Relaxed point defects in GaAlAs2 (I-42d)

Each is one defect in a periodic cell, named by the atoms that it adds and removes. Nearby atoms may have rearranged, and its site needn't be the most stable one. Unless it was free, the lattice is the bulk crystal's, which may come from another functional.

Si in place of one As atom (Al24As47Ga24Si, charge -1), relaxed in r2SCAN+rVV10:
96
Lattice="-8.4811 -8.4811 -5.6608 8.4811 -8.4811 -5.6608 5.6541 -5.6541 11.3215" pbc="T T T"
Ga 0.052 -16.913 -11.268
Si 1.419 -15.551 -9.907
Ga 0.049 -14.186 -8.55
As 1.421 -18.378 -7.068
As -1.411 -15.532 -7.084
As 1.389 -12.725 -7.078
Ga 2.823 -14.137 -5.684
Al -5.657 -11.286 -5.665
Al 0.008 -11.307 -5.66
Al 5.651 -11.31 -5.651
Ga 2.838 -8.484 -5.661
As 4.246 -18.385 -4.251
As 1.414 -15.552 -4.256
As 4.234 -12.735 -4.252
As 7.065 -9.894 -4.262
As -1.405 -12.73 -4.249
As -4.238 -9.894 -4.234
As 1.409 -9.881 -4.239
As -1.424 -7.07 -4.246
As 4.255 -7.07 -4.247
Al -5.685 -8.457 -2.855
Ga 2.832 -16.963 -2.84
Al 0.007 -14.142 -2.834
Al 5.65 -14.136 -2.831
Ga -2.82 -11.309 -2.841
Ga 2.831 -11.308 -2.839
Ga 8.481 -11.288 -2.835
Al -0.008 -8.475 -2.823
Al 5.673 -8.486 -2.828
Ga -2.846 -5.651 -2.834
Ga 2.836 -5.651 -2.838
As 1.419 -18.378 -1.42
As 4.24 -15.552 -1.413
As -1.413 -15.545 -1.411
As -4.233 -12.718 -1.413
As 1.418 -12.722 -1.419
As 7.075 -12.724 -1.429
As -1.419 -9.894 -1.406
As 4.236 -9.889 -1.417
As -4.234 -7.083 -1.415
As 1.416 -7.059 -1.417
As -1.424 -4.234 -1.424
As 4.237 -4.235 -1.407
Al 2.846 -19.786 -0.004
Ga 0.007 -16.966 -0.001
Ga 5.649 -16.989 -0.002
Al -2.823 -14.128 0.007
Al 2.829 -14.136 0
Al 8.47 -14.139 0
Ga 0.002 -11.311 0.005
Ga 5.666 -11.305 -0.014
Ga 11.299 -11.315 0.004
Al -2.826 -8.471 0.009
Al 2.827 -8.476 0.001
Al 8.474 -8.477 -0.017
Ga 5.657 -5.662 -0.004
Ga 0 -5.636 -0.005
As 4.232 -18.374 1.433
As 7.067 -15.568 1.41
As 1.409 -15.544 1.415
As -1.418 -12.711 1.426
As 4.25 -12.715 1.404
As 9.884 -12.732 1.414
As 1.419 -9.893 1.417
As 7.074 -9.896 1.414
As -1.404 -7.054 1.412
As 4.23 -7.057 1.425
As 1.418 -4.23 1.413
Al 2.823 -16.961 2.828
Al 8.476 -16.98 2.839
Ga -0.005 -14.136 2.841
Ga 5.656 -14.145 2.821
Ga 11.308 -14.132 2.833
Al 2.829 -11.318 2.828
Al 8.482 -11.313 2.833
Ga -0.003 -8.475 2.829
Ga 5.658 -8.478 2.825
Al 2.818 -5.645 2.841
Al -2.837 -11.308 2.854
As 4.241 -15.55 4.247
As 9.898 -15.558 4.24
As 1.41 -12.708 4.24
As 7.064 -12.728 4.246
As -1.396 -9.894 4.239
As 4.243 -9.894 4.237
As 12.721 -12.742 4.251
As 1.412 -7.068 4.251
Ga 2.811 -14.136 5.654
Al -0.028 -11.334 5.691
Al 5.647 -11.314 5.659
Ga 2.836 -8.478 5.666
As 1.414 -9.882 7.061
As 7.062 -9.898 7.069
As 4.248 -7.063 7.077
Al 5.659 -8.479 8.494
As 7.052 -7.064 9.904

Si in place of one As atom (Al24As47Ga24Si, atomic moments summing to 0.5 μB), loosely relaxed in r2SCAN+rVV10:
96
Lattice="-8.4811 -8.4811 -5.6608 8.4811 -8.4811 -5.6608 5.6541 -5.6541 11.3215" pbc="T T T"
Si 1.389 -15.511 -9.927
Ga 0.04 -14.176 -8.53
As 1.406 -18.367 -7.092
As -1.419 -15.532 -7.078
As -4.238 -12.72 -7.084
As 1.393 -12.709 -7.082
Ga 2.809 -14.12 -5.671
Al 0 -11.301 -5.66
Al 5.645 -11.32 -5.66
Ga 2.829 -8.482 -5.656
Ga -8.428 -8.498 -5.594
As 1.412 -15.55 -4.252
As -1.41 -12.725 -4.252
As -4.236 -9.896 -4.264
As 7.051 -9.912 -4.251
As -1.415 -7.063 -4.254
As 4.24 -18.372 -4.248
As 4.231 -12.729 -4.244
As 1.41 -9.892 -4.241
As 4.248 -7.07 -4.248
Al -5.653 -8.492 -2.867
Ga 2.823 -16.96 -2.832
Al 0.002 -14.134 -2.833
Al 5.652 -14.137 -2.83
Ga -2.817 -11.311 -2.84
Ga 2.828 -11.302 -2.827
Ga 8.469 -11.315 -2.835
Al 0.001 -8.471 -2.834
Al 5.664 -8.482 -2.827
Ga -2.826 -5.643 -2.844
Ga 2.835 -5.649 -2.84
As 4.262 -21.218 -1.393
As 4.243 -15.553 -1.417
As -1.412 -15.547 -1.42
As -4.241 -12.713 -1.425
As 1.414 -12.721 -1.419
As 7.073 -12.731 -1.409
As -1.416 -9.885 -1.424
As 4.244 -9.889 -1.413
As 1.417 -7.06 -1.423
As -4.259 -7.05 -1.434
As -1.411 -4.235 -1.421
Al 2.843 -19.792 0.006
Ga 0.006 -16.96 -0.002
Ga 5.649 -16.98 0.007
Al -2.821 -14.128 -0.007
Al 2.827 -14.138 -0.003
Al 8.482 -14.146 0.005
Ga 0.004 -11.306 -0.004
Ga 5.659 -11.309 -0.004
Al -2.834 -8.477 -0.011
Al 2.828 -8.472 -0.004
Al 8.472 -8.473 -0.01
Ga 5.651 -5.655 -0.003
Ga 0.01 -5.64 -0.012
Al 2.829 -2.828 -0.016
As 4.231 -18.369 1.429
As 7.067 -15.556 1.414
As 1.408 -15.542 1.414
As -1.416 -12.712 1.408
As 4.245 -12.725 1.404
As 9.9 -12.723 1.421
As 1.417 -9.888 1.408
As 7.07 -9.89 1.411
As -1.413 -7.056 1.402
As 4.237 -7.063 1.416
As 1.415 -4.229 1.411
Al 2.823 -16.955 2.826
Al 8.48 -16.968 2.831
Ga -0.007 -14.135 2.832
Ga 5.652 -14.142 2.825
Ga 11.323 -14.145 2.84
Al -2.825 -11.317 2.841
Al 2.835 -11.311 2.817
Al 8.479 -11.309 2.832
Ga -0.005 -8.484 2.824
Ga 5.653 -8.478 2.828
Al 2.823 -5.648 2.823
As 9.894 -15.551 4.249
As 4.239 -15.549 4.241
As 1.422 -12.715 4.225
As 7.068 -12.729 4.24
As -1.408 -9.896 4.249
As 4.241 -9.894 4.239
As 9.9 -9.899 4.245
As 1.413 -7.061 4.236
Ga 2.828 -14.131 5.644
Al 0.022 -11.327 5.683
Al 5.656 -11.31 5.652
Ga 2.838 -8.468 5.65
Ga 2.829 -2.831 5.656
As 1.431 -9.87 7.064
As 7.069 -9.897 7.064
As 4.253 -7.058 7.069
Al 5.662 -8.483 8.481
As 7.061 -7.073 9.901
